Relaxed structures from a DFT study of SiCl3 adsorbed on Si-terminated PtSi(011) (axes b < a < c)

They can include metastable forms and reference structures, such as a clean host or a free molecule. Learned potentials proposed many of the starting structures, and made any amorphous part.

A slab (Cl3Pt48Si49), relaxed in rev-vdW-DF2 with the first 48 atoms held:
100
Lattice="13.2958 0 0 -5.9615 11.8844 0 0 0 25" pbc="T T F"
Si 6.135 1.099 6
Si 12.101 1.52 6
Si 1.321 4.07 6
Si 7.286 4.491 6
Si -3.494 7.041 6
Si 2.472 7.462 6
Si 4.988 10.012 6
Si -2.342 10.433 6
Pt 3.877 0.831 6.859
Pt 8.06 2.352 6.859
Pt -0.938 3.802 6.859
Pt 3.245 5.323 6.859
Pt 7.544 6.773 6.859
Pt -1.569 8.294 6.859
Pt 2.729 9.744 6.859
Pt 6.912 11.265 6.859
Pt 10.164 0.376 7.21
Pt 1.167 1.826 7.21
Pt 5.35 3.347 7.21
Pt 9.648 4.797 7.21
Pt 0.535 6.318 7.21
Pt 4.834 7.768 7.21
Pt -4.279 9.289 7.21
Pt 0.019 10.739 7.21
Si 7.906 0.108 8.069
Si 10.422 2.658 8.069
Si 3.091 3.079 8.069
Si 5.607 5.629 8.069
Si -1.723 6.051 8.069
Si 0.793 8.601 8.069
Si 6.758 9.022 8.069
Si -4.021 11.572 8.069
Si 4.608 0.151 9.099
Si 7.124 2.701 9.099
Si -0.206 3.122 9.099
Si 2.31 5.672 9.099
Si 8.275 6.093 9.099
Si -2.505 8.643 9.099
Si 3.461 9.065 9.099
Si 5.977 11.615 9.099
Pt 0.567 0.984 9.958
Pt 4.866 2.433 9.958
Pt 9.049 3.955 9.958
Pt 0.051 5.405 9.958
Pt 4.234 6.926 9.958
Pt 8.533 8.376 9.958
Pt -0.58 9.897 9.958
Pt 3.719 11.347 9.958
Pt 6.955 0.472 10.268
Pt 11.176 1.968 10.265
Pt 2.139 3.443 10.264
Pt 6.36 4.941 10.266
Pt -2.673 6.413 10.259
Pt 1.55 7.911 10.265
Pt 5.794 9.39 10.267
Pt -3.267 10.884 10.271
Si 2.848 1.303 11.125
Si 8.946 1.637 11.119
Si -1.968 4.271 11.119
Si 4.127 4.611 11.123
Si 6.506 7.244 11.099
Si -0.682 7.581 11.12
Si 1.701 10.212 11.121
Si 7.787 10.566 11.108
Si -0.426 1.233 12.285
Si 5.539 1.637 12.292
Si 8.059 4.182 12.281
Si 0.727 4.618 12.291
Si 3.247 7.16 12.294
Si 9.215 7.576 12.288
Si -1.573 10.137 12.284
Si 4.405 10.545 12.282
Pt 10.545 0.972 13.042
Pt 5.733 3.943 13.036
Pt 10.03 5.394 13.046
Pt 0.919 6.928 13.047
Pt -3.907 9.888 13.037
Pt 0.412 11.334 13.048
Pt 1.553 2.434 13.052
Pt 5.222 8.358 13.094
Pt 3.583 0.419 13.199
Pt 7.846 1.892 13.202
Pt -1.235 3.397 13.198
Pt 3.03 4.867 13.209
Pt 7.244 6.36 13.174
Pt -1.782 7.843 13.203
Pt 2.453 9.34 13.198
Pt 6.699 10.834 13.21
Si 1.302 0.171 14.142
Si 4.973 6.101 14.15
Si 7.489 8.672 14.089
Si 3.825 2.714 14.178
Si 9.784 3.133 14.164
Si -0.989 5.685 14.163
Si 0.164 9.086 14.158
Si 2.684 11.627 14.168
Si 7.924 8.377 16.375
Cl 9.514 7.112 16.716
Cl 6.265 7.579 17.304
Cl -4.947 10.18 17.28

A slab (Cl3Pt48Si49), relaxed in rev-vdW-DF2 with the first 48 atoms held:
100
Lattice="13.2958 0 0 -5.9615 11.8844 0 0 0 25" pbc="T T F"
Si 6.135 1.099 6
Si 12.101 1.52 6
Si 1.321 4.07 6
Si 7.286 4.491 6
Si -3.494 7.041 6
Si 2.472 7.462 6
Si 4.988 10.012 6
Si -2.342 10.433 6
Pt 3.877 0.831 6.859
Pt 8.06 2.352 6.859
Pt -0.938 3.802 6.859
Pt 3.245 5.323 6.859
Pt 7.544 6.773 6.859
Pt -1.569 8.294 6.859
Pt 2.729 9.744 6.859
Pt 6.912 11.265 6.859
Pt 10.164 0.376 7.21
Pt 1.167 1.826 7.21
Pt 5.35 3.347 7.21
Pt 9.648 4.797 7.21
Pt 0.535 6.318 7.21
Pt 4.834 7.768 7.21
Pt -4.279 9.289 7.21
Pt 0.019 10.739 7.21
Si 7.906 0.108 8.069
Si 10.422 2.658 8.069
Si 3.091 3.079 8.069
Si 5.607 5.629 8.069
Si -1.723 6.051 8.069
Si 0.793 8.601 8.069
Si 6.758 9.022 8.069
Si -4.021 11.572 8.069
Si 4.608 0.151 9.099
Si 7.124 2.701 9.099
Si -0.206 3.122 9.099
Si 2.31 5.672 9.099
Si 8.275 6.093 9.099
Si -2.505 8.643 9.099
Si 3.461 9.065 9.099
Si 5.977 11.615 9.099
Pt 0.567 0.984 9.958
Pt 4.866 2.433 9.958
Pt 9.049 3.955 9.958
Pt 0.051 5.405 9.958
Pt 4.234 6.926 9.958
Pt 8.533 8.376 9.958
Pt -0.58 9.897 9.958
Pt 3.719 11.347 9.958
Pt 6.941 0.477 10.267
Pt 11.176 1.971 10.271
Pt 2.141 3.443 10.268
Pt 6.362 4.939 10.265
Pt -2.676 6.414 10.264
Pt 1.546 7.912 10.266
Pt 5.808 9.384 10.258
Pt -3.265 10.882 10.265
Si 2.847 1.298 11.121
Si 8.934 1.653 11.108
Si -1.967 4.274 11.125
Si 4.132 4.608 11.119
Si 6.513 7.242 11.119
Si -0.687 7.582 11.123
Si 1.691 10.215 11.099
Si 7.8 10.552 11.12
Si -0.427 1.223 12.284
Si 5.551 1.632 12.282
Si 8.055 4.205 12.285
Si 0.724 4.607 12.292
Si 3.244 7.153 12.281
Si 9.207 7.589 12.291
Si -1.567 10.13 12.294
Si 4.4 10.547 12.288
Pt 10.535 0.974 13.036
Pt 1.558 2.421 13.048
Pt 5.73 3.943 13.042
Pt 0.918 6.914 13.036
Pt 5.215 8.365 13.046
Pt -3.896 9.899 13.047
Pt 10.034 5.405 13.053
Pt 0.406 11.329 13.092
Pt 3.599 0.427 13.198
Pt 7.845 1.92 13.211
Pt -1.232 3.39 13.2
Pt 3.031 4.863 13.202
Pt 7.246 6.369 13.199
Pt -1.785 7.838 13.209
Pt 2.428 9.331 13.174
Pt 6.699 10.814 13.204
Si 9.783 3.142 14.142
Si 2.673 11.644 14.088
Si 1.311 0.172 14.158
Si 3.83 2.714 14.168
Si -0.99 5.685 14.178
Si 4.968 6.104 14.164
Si 7.491 8.657 14.163
Si 0.158 9.072 14.151
Si 3.094 11.343 16.376
Cl 4.595 9.977 16.724
Cl 9.603 1.235 17.268
Cl 1.385 10.664 17.31

A slab (Cl3Pt48Si49), relaxed in rev-vdW-DF2 with the first 48 atoms held:
100
Lattice="13.2958 0 0 -5.9615 11.8844 0 0 0 25" pbc="T T F"
Si 6.135 1.099 6
Si 12.101 1.52 6
Si 1.321 4.07 6
Si 7.286 4.491 6
Si -3.494 7.041 6
Si 2.472 7.462 6
Si 4.988 10.012 6
Si -2.342 10.433 6
Pt 3.877 0.831 6.859
Pt 8.06 2.352 6.859
Pt -0.938 3.802 6.859
Pt 3.245 5.323 6.859
Pt 7.544 6.773 6.859
Pt -1.569 8.294 6.859
Pt 2.729 9.744 6.859
Pt 6.912 11.265 6.859
Pt 10.164 0.376 7.21
Pt 1.167 1.826 7.21
Pt 5.35 3.347 7.21
Pt 9.648 4.797 7.21
Pt 0.535 6.318 7.21
Pt 4.834 7.768 7.21
Pt -4.279 9.289 7.21
Pt 0.019 10.739 7.21
Si 7.906 0.108 8.069
Si 10.422 2.658 8.069
Si 3.091 3.079 8.069
Si 5.607 5.629 8.069
Si -1.723 6.051 8.069
Si 0.793 8.601 8.069
Si 6.758 9.022 8.069
Si -4.021 11.572 8.069
Si 4.608 0.151 9.099
Si 7.124 2.701 9.099
Si -0.206 3.122 9.099
Si 2.31 5.672 9.099
Si 8.275 6.093 9.099
Si -2.505 8.643 9.099
Si 3.461 9.065 9.099
Si 5.977 11.615 9.099
Pt 0.567 0.984 9.958
Pt 4.866 2.433 9.958
Pt 9.049 3.955 9.958
Pt 0.051 5.405 9.958
Pt 4.234 6.926 9.958
Pt 8.533 8.376 9.958
Pt -0.58 9.897 9.958
Pt 3.719 11.347 9.958
Pt 6.95 0.475 10.265
Pt 11.173 1.972 10.268
Pt 2.138 3.444 10.266
Pt 6.369 4.933 10.267
Pt -2.679 6.415 10.265
Pt 1.543 7.914 10.258
Pt 5.806 9.388 10.271
Pt -3.27 10.883 10.264
Si 2.845 1.3 11.123
Si 8.939 1.642 11.121
Si -1.974 4.274 11.119
Si 4.132 4.606 11.099
Si 6.527 7.241 11.108
Si -0.688 7.583 11.119
Si 1.694 10.217 11.12
Si 7.796 10.558 11.125
Si -0.447 1.227 12.292
Si 5.517 1.656 12.294
Si 8.024 4.209 12.282
Si 0.698 4.621 12.281
Si 3.214 7.177 12.288
Si 9.201 7.599 12.285
Si -1.586 10.148 12.291
Si 4.378 10.566 12.284
Pt 10.52 0.993 13.048
Pt 1.528 2.435 13.036
Pt 10.01 5.405 13.042
Pt 0.898 6.927 13.046
Pt 5.202 8.368 13.036
Pt 0.392 11.355 13.047
Pt 5.703 3.958 13.092
Pt -3.909 9.907 13.052
Pt 3.566 0.434 13.209
Pt 7.822 1.923 13.198
Pt -1.253 3.404 13.202
Pt 3.011 4.869 13.174
Pt 7.254 6.388 13.21
Pt -1.797 7.847 13.198
Pt 2.421 9.351 13.204
Pt 6.676 10.818 13.199
Si 4.968 6.125 14.088
Si 7.477 8.668 14.142
Si 1.284 0.179 14.178
Si 3.798 2.723 14.151
Si 9.763 3.155 14.168
Si -1.013 5.693 14.164
Si 0.138 9.092 14.163
Si 2.659 11.648 14.158
Si 4.512 6.372 16.376
Cl 2.637 7.151 16.723
Cl 4.624 4.536 17.308
Cl 5.886 7.622 17.27

A slab (Cl3Pt48Si49), relaxed in rev-vdW-DF2 with the first 48 atoms held:
100
Lattice="13.2958 0 0 -5.9615 11.8844 0 0 0 25" pbc="T T F"
Si 6.135 1.099 6
Si 12.101 1.52 6
Si 1.321 4.07 6
Si 7.286 4.491 6
Si -3.494 7.041 6
Si 2.472 7.462 6
Si 4.988 10.012 6
Si -2.342 10.433 6
Pt 3.877 0.831 6.859
Pt 8.06 2.352 6.859
Pt -0.938 3.802 6.859
Pt 3.245 5.323 6.859
Pt 7.544 6.773 6.859
Pt -1.569 8.294 6.859
Pt 2.729 9.744 6.859
Pt 6.912 11.265 6.859
Pt 10.164 0.376 7.21
Pt 1.167 1.826 7.21
Pt 5.35 3.347 7.21
Pt 9.648 4.797 7.21
Pt 0.535 6.318 7.21
Pt 4.834 7.768 7.21
Pt -4.279 9.289 7.21
Pt 0.019 10.739 7.21
Si 7.906 0.108 8.069
Si 10.422 2.658 8.069
Si 3.091 3.079 8.069
Si 5.607 5.629 8.069
Si -1.723 6.051 8.069
Si 0.793 8.601 8.069
Si 6.758 9.022 8.069
Si -4.021 11.572 8.069
Si 4.608 0.151 9.099
Si 7.124 2.701 9.099
Si -0.206 3.122 9.099
Si 2.31 5.672 9.099
Si 8.275 6.093 9.099
Si -2.505 8.643 9.099
Si 3.461 9.065 9.099
Si 5.977 11.615 9.099
Pt 0.567 0.984 9.958
Pt 4.866 2.433 9.958
Pt 9.049 3.955 9.958
Pt 0.051 5.405 9.958
Pt 4.234 6.926 9.958
Pt 8.533 8.376 9.958
Pt -0.58 9.897 9.958
Pt 3.719 11.347 9.958
Pt 1.551 7.914 10.241
Pt 6.957 0.477 10.266
Pt 11.178 1.962 10.258
Pt 2.147 3.438 10.27
Pt 6.345 4.944 10.267
Pt -2.678 6.42 10.282
Pt 5.811 9.385 10.275
Pt -3.266 10.878 10.253
Si 2.867 1.289 11.115
Si 8.952 1.637 11.124
Si -1.979 4.264 11.089
Si 6.523 7.237 11.117
Si -0.697 7.616 11.104
Si 1.708 10.214 11.114
Si 7.809 10.541 11.129
Si 4.109 4.623 11.214
Si 0.797 4.564 12.246
Si -0.408 1.195 12.284
Si 5.569 1.644 12.271
Si 8.088 4.184 12.293
Si 3.278 7.143 12.292
Si 9.246 7.584 12.284
Si -1.55 10.14 12.293
Si 4.412 10.539 12.294
Pt 0.928 6.918 12.932
Pt 10.563 0.967 13.028
Pt 1.58 2.397 13.021
Pt 5.254 8.348 13.049
Pt -3.874 9.894 13.04
Pt 0.434 11.344 13.045
Pt 5.741 3.961 13.055
Pt 10.061 5.383 13.118
Pt 3.616 0.419 13.198
Pt 7.862 1.899 13.208
Pt -1.221 3.376 13.154
Pt 7.323 6.361 13.182
Pt -1.76 7.871 13.238
Pt 2.45 9.323 13.18
Pt 6.713 10.796 13.212
Pt 3.025 4.892 13.493
Si -0.932 5.686 13.954
Si 1.326 0.158 14.166
Si 3.923 2.654 14.191
Si 9.805 3.114 14.172
Si 5.105 6.151 14.194
Si 7.538 8.66 14.206
Si 0.182 9.101 14.165
Si 2.698 11.621 14.175
Si 2.249 5.309 15.685
Cl -0.125 5.273 16.017
Cl 2.547 7.145 16.604
Cl 2.63 3.93 17.196
